Relaxed structures from a DFT study of interstitial H in AlN (P63mc)

They can include metastable forms, forms that only their symmetry keeps from distorting, and reference structures, such as a clean host or a free molecule. Many lattices were held, and may come from another functional. Learned potentials proposed many of the starting structures, and made any amorphous part.

A supercell with the defect (36 Al, 1 H and 36 N atoms, charge -1), relaxed in HSE06:
73
Lattice="-7.7678 -2.6908 -4.9789 7.7678 2.6908 -4.9789 4.6607 -8.0725 4.9789" pbc="T T T"
H 0.001 -0.001 -9.339
N -1.582 -0.916 -8.002
N 1.591 -0.915 -7.999
Al 0.003 -1.786 -7.46
N -1.57 -4.48 -5.567
N 1.544 -4.471 -5.571
N -3.101 -1.796 -5.558
N 0.007 -1.795 -5.561
N 3.131 -1.804 -5.552
N 4.705 0.914 -5.553
N 4.656 -4.537 -5.545
Al 1.536 -6.266 -4.994
Al -3.135 -3.584 -4.969
Al -0.009 -3.589 -4.987
Al 3.12 -3.605 -4.971
Al -1.55 -0.898 -4.99
Al 1.57 -0.9 -4.99
Al 4.676 -0.883 -4.97
Al 4.66 -6.421 -4.944
Al 6.335 1.861 -4.946
N -4.655 -6.287 -3.066
N -1.559 -6.287 -3.068
N 1.556 -6.279 -3.085
N 7.776 -6.277 -3.073
N -3.096 -3.587 -3.067
N -0.003 -3.61 -3.099
N 3.099 -3.577 -3.069
N 6.211 -3.581 -3.076
N -1.55 -0.896 -3.098
N 1.551 -0.896 -3.097
N 4.65 -0.901 -3.067
N 7.764 -0.894 -3.081
N 4.664 -6.239 -3.019
Al -3.109 -7.201 -2.464
Al 0.004 -7.18 -2.493
Al 3.114 -7.179 -2.483
Al 6.216 -7.177 -2.477
Al -4.64 -4.495 -2.471
Al -1.552 -4.493 -2.482
Al 1.554 -4.487 -2.492
Al 4.655 -4.463 -2.475
Al 7.762 -4.48 -2.493
Al -3.089 -1.788 -2.47
Al 0 -1.811 -2.516
Al 3.086 -1.784 -2.464
Al 6.207 -1.789 -2.489
Al 9.318 -1.791 -2.491
Al 4.647 0.891 -2.479
N -1.478 -9.823 -0.66
N 10.797 -4.443 -0.661
N 0 -1.886 -0.659
N 0.009 -7.17 -0.593
N 3.109 -7.173 -0.584
N 6.231 -7.169 -0.58
N -1.56 -4.513 -0.583
N 1.559 -4.493 -0.593
N 4.648 -4.463 -0.576
N 7.747 -4.472 -0.593
N 3.066 -1.77 -0.564
Al 0.016 -8.963 -0.005
Al -1.569 -6.31 0.001
Al 1.554 -6.276 -0.009
Al 4.666 -6.268 -0.013
Al 7.801 -6.272 -0.011
Al -0.003 -3.612 -0.011
Al 3.091 -3.564 0.01
Al 6.201 -3.582 0.009
Al 1.433 -0.828 0.035
N 1.536 -6.268 1.879
N 4.659 -6.282 1.879
N 7.779 -6.27 1.877
Al 3.092 -7.169 2.461
Al 6.226 -7.167 2.46

A supercell with the defect (36 Al, 1 H and 36 N atoms, charge -1), relaxed in PBEsol:
73
Lattice="-7.7678 -2.6908 -4.9789 7.7678 2.6908 -4.9789 4.6607 -8.0725 4.9789" pbc="T T T"
H 0.001 -0.002 -9.323
N -1.585 -0.917 -8.002
N 1.593 -0.917 -7.998
Al 0.003 -1.785 -7.462
N -1.571 -4.48 -5.567
N 1.544 -4.47 -5.571
N -3.101 -1.797 -5.557
N 0.008 -1.795 -5.563
N 3.133 -1.804 -5.551
N 4.709 0.915 -5.552
N 4.656 -4.542 -5.544
Al 1.536 -6.266 -4.993
Al -3.136 -3.584 -4.969
Al -0.01 -3.588 -4.988
Al 3.121 -3.606 -4.971
Al -1.549 -0.898 -4.992
Al 1.571 -0.9 -4.992
Al 4.677 -0.882 -4.969
Al 4.66 -6.418 -4.943
Al 6.332 1.859 -4.947
N -4.654 -6.288 -3.065
N -1.559 -6.287 -3.067
N 1.556 -6.279 -3.085
N 7.776 -6.277 -3.073
N -3.095 -3.586 -3.066
N -0.003 -3.61 -3.1
N 3.099 -3.576 -3.068
N 6.211 -3.58 -3.077
N -1.55 -0.896 -3.1
N 1.55 -0.896 -3.098
N 4.648 -0.902 -3.066
N 7.764 -0.894 -3.081
N 4.664 -6.237 -3.018
Al -3.109 -7.202 -2.464
Al 0.003 -7.181 -2.494
Al 3.115 -7.179 -2.485
Al 6.216 -7.177 -2.479
Al -4.637 -4.497 -2.47
Al -1.551 -4.493 -2.481
Al 1.553 -4.486 -2.493
Al 4.655 -4.46 -2.474
Al 7.762 -4.48 -2.493
Al -3.088 -1.787 -2.47
Al 0 -1.811 -2.519
Al 3.085 -1.784 -2.464
Al 6.207 -1.788 -2.489
Al 9.318 -1.791 -2.491
Al 4.643 0.89 -2.478
N -1.479 -9.823 -0.661
N 10.798 -4.443 -0.661
N 0 -1.885 -0.66
N 0.008 -7.17 -0.594
N 3.109 -7.172 -0.585
N 6.232 -7.169 -0.581
N -1.56 -4.513 -0.581
N 1.56 -4.492 -0.593
N 4.647 -4.461 -0.575
N 7.747 -4.472 -0.593
N 3.062 -1.768 -0.562
Al 0.016 -8.963 -0.003
Al -1.569 -6.311 0
Al 1.555 -6.276 -0.01
Al 4.667 -6.267 -0.016
Al 7.802 -6.272 -0.013
Al -0.003 -3.613 -0.01
Al 3.091 -3.563 0.01
Al 6.201 -3.581 0.01
Al 1.436 -0.829 0.035
N 1.536 -6.268 1.878
N 4.659 -6.283 1.877
N 7.778 -6.27 1.876
Al 3.093 -7.169 2.458
Al 6.224 -7.168 2.458

A supercell with the defect (36 Al, 1 H and 36 N atoms, charge -1), relaxed in RPBE:
73
Lattice="-7.7678 -2.6908 -4.9789 7.7678 2.6908 -4.9789 4.6607 -8.0725 4.9789" pbc="T T T"
H 0.001 -0.001 -9.332
N -1.585 -0.918 -8.001
N 1.594 -0.917 -7.997
Al 0.003 -1.785 -7.462
N -1.572 -4.48 -5.566
N 1.544 -4.469 -5.571
N -3.101 -1.797 -5.557
N 0.008 -1.795 -5.562
N 3.133 -1.805 -5.551
N 4.71 0.916 -5.551
N 4.655 -4.543 -5.543
Al 1.535 -6.265 -4.993
Al -3.136 -3.584 -4.969
Al -0.01 -3.588 -4.988
Al 3.121 -3.606 -4.971
Al -1.549 -0.898 -4.993
Al 1.571 -0.9 -4.992
Al 4.677 -0.882 -4.969
Al 4.66 -6.42 -4.943
Al 6.334 1.86 -4.947
N -4.653 -6.288 -3.065
N -1.56 -6.288 -3.066
N 1.557 -6.279 -3.085
N 7.776 -6.277 -3.072
N -3.094 -3.586 -3.066
N -0.003 -3.611 -3.1
N 3.098 -3.576 -3.068
N 6.211 -3.58 -3.077
N -1.55 -0.896 -3.099
N 1.55 -0.896 -3.098
N 4.648 -0.902 -3.066
N 7.764 -0.894 -3.08
N 4.664 -6.237 -3.017
Al -3.109 -7.203 -2.463
Al 0.004 -7.18 -2.494
Al 3.115 -7.18 -2.485
Al 6.216 -7.178 -2.479
Al -4.636 -4.497 -2.47
Al -1.551 -4.493 -2.481
Al 1.553 -4.487 -2.493
Al 4.654 -4.46 -2.474
Al 7.762 -4.48 -2.493
Al -3.088 -1.787 -2.47
Al 0 -1.811 -2.519
Al 3.085 -1.784 -2.463
Al 6.207 -1.788 -2.489
Al 9.318 -1.791 -2.491
Al 4.643 0.89 -2.478
N -1.477 -9.822 -0.661
N 10.796 -4.443 -0.662
N 0 -1.887 -0.661
N 0.008 -7.17 -0.593
N 3.11 -7.172 -0.585
N 6.233 -7.169 -0.58
N -1.56 -4.514 -0.581
N 1.56 -4.493 -0.593
N 4.647 -4.461 -0.575
N 7.746 -4.472 -0.593
N 3.061 -1.767 -0.561
Al 0.017 -8.962 -0.003
Al -1.569 -6.311 0
Al 1.555 -6.276 -0.01
Al 4.667 -6.267 -0.016
Al 7.803 -6.272 -0.013
Al -0.003 -3.614 -0.01
Al 3.091 -3.562 0.01
Al 6.2 -3.581 0.011
Al 1.434 -0.828 0.035
N 1.535 -6.268 1.878
N 4.659 -6.283 1.877
N 7.778 -6.27 1.876
Al 3.093 -7.169 2.458
Al 6.225 -7.168 2.457

A supercell with the defect (36 Al, 1 H and 36 N atoms, charge -1), relaxed in r2SCAN:
73
Lattice="-7.7678 -2.6908 -4.9789 7.7678 2.6908 -4.9789 4.6607 -8.0725 4.9789" pbc="T T T"
H 0.001 -0.001 -9.357
N -1.58 -0.914 -8.002
N 1.589 -0.914 -7.998
Al 0.003 -1.787 -7.457
N -1.57 -4.48 -5.567
N 1.544 -4.47 -5.572
N -3.1 -1.796 -5.559
N 0.007 -1.796 -5.56
N 3.131 -1.804 -5.553
N 4.706 0.914 -5.552
N 4.656 -4.539 -5.545
Al 1.536 -6.266 -4.993
Al -3.136 -3.584 -4.969
Al -0.009 -3.589 -4.986
Al 3.12 -3.606 -4.971
Al -1.55 -0.898 -4.989
Al 1.57 -0.9 -4.988
Al 4.676 -0.883 -4.97
Al 4.66 -6.424 -4.943
Al 6.337 1.862 -4.946
N -4.655 -6.287 -3.066
N -1.559 -6.287 -3.069
N 1.557 -6.279 -3.085
N 7.776 -6.277 -3.073
N -3.096 -3.587 -3.067
N -0.003 -3.611 -3.1
N 3.099 -3.578 -3.069
N 6.211 -3.581 -3.076
N -1.55 -0.896 -3.098
N 1.551 -0.896 -3.097
N 4.65 -0.901 -3.067
N 7.763 -0.894 -3.081
N 4.664 -6.242 -3.019
Al -3.109 -7.201 -2.463
Al 0.004 -7.179 -2.493
Al 3.114 -7.178 -2.48
Al 6.217 -7.176 -2.474
Al -4.641 -4.494 -2.471
Al -1.552 -4.493 -2.482
Al 1.554 -4.487 -2.492
Al 4.655 -4.464 -2.475
Al 7.762 -4.48 -2.492
Al -3.088 -1.787 -2.469
Al 0 -1.812 -2.516
Al 3.087 -1.784 -2.463
Al 6.207 -1.789 -2.488
Al 9.318 -1.791 -2.491
Al 4.648 0.892 -2.479
N -1.476 -9.822 -0.661
N 10.795 -4.442 -0.663
N 0 -1.888 -0.661
N 0.009 -7.169 -0.594
N 3.109 -7.172 -0.582
N 6.232 -7.169 -0.578
N -1.56 -4.514 -0.583
N 1.56 -4.493 -0.593
N 4.648 -4.463 -0.577
N 7.747 -4.472 -0.593
N 3.064 -1.769 -0.564
Al 0.017 -8.963 -0.004
Al -1.569 -6.31 0.001
Al 1.554 -6.275 -0.008
Al 4.666 -6.267 -0.012
Al 7.802 -6.272 -0.01
Al -0.004 -3.613 -0.011
Al 3.091 -3.564 0.01
Al 6.2 -3.582 0.01
Al 1.431 -0.827 0.036
N 1.536 -6.268 1.878
N 4.659 -6.282 1.879
N 7.78 -6.269 1.877
Al 3.092 -7.168 2.461
Al 6.227 -7.167 2.46
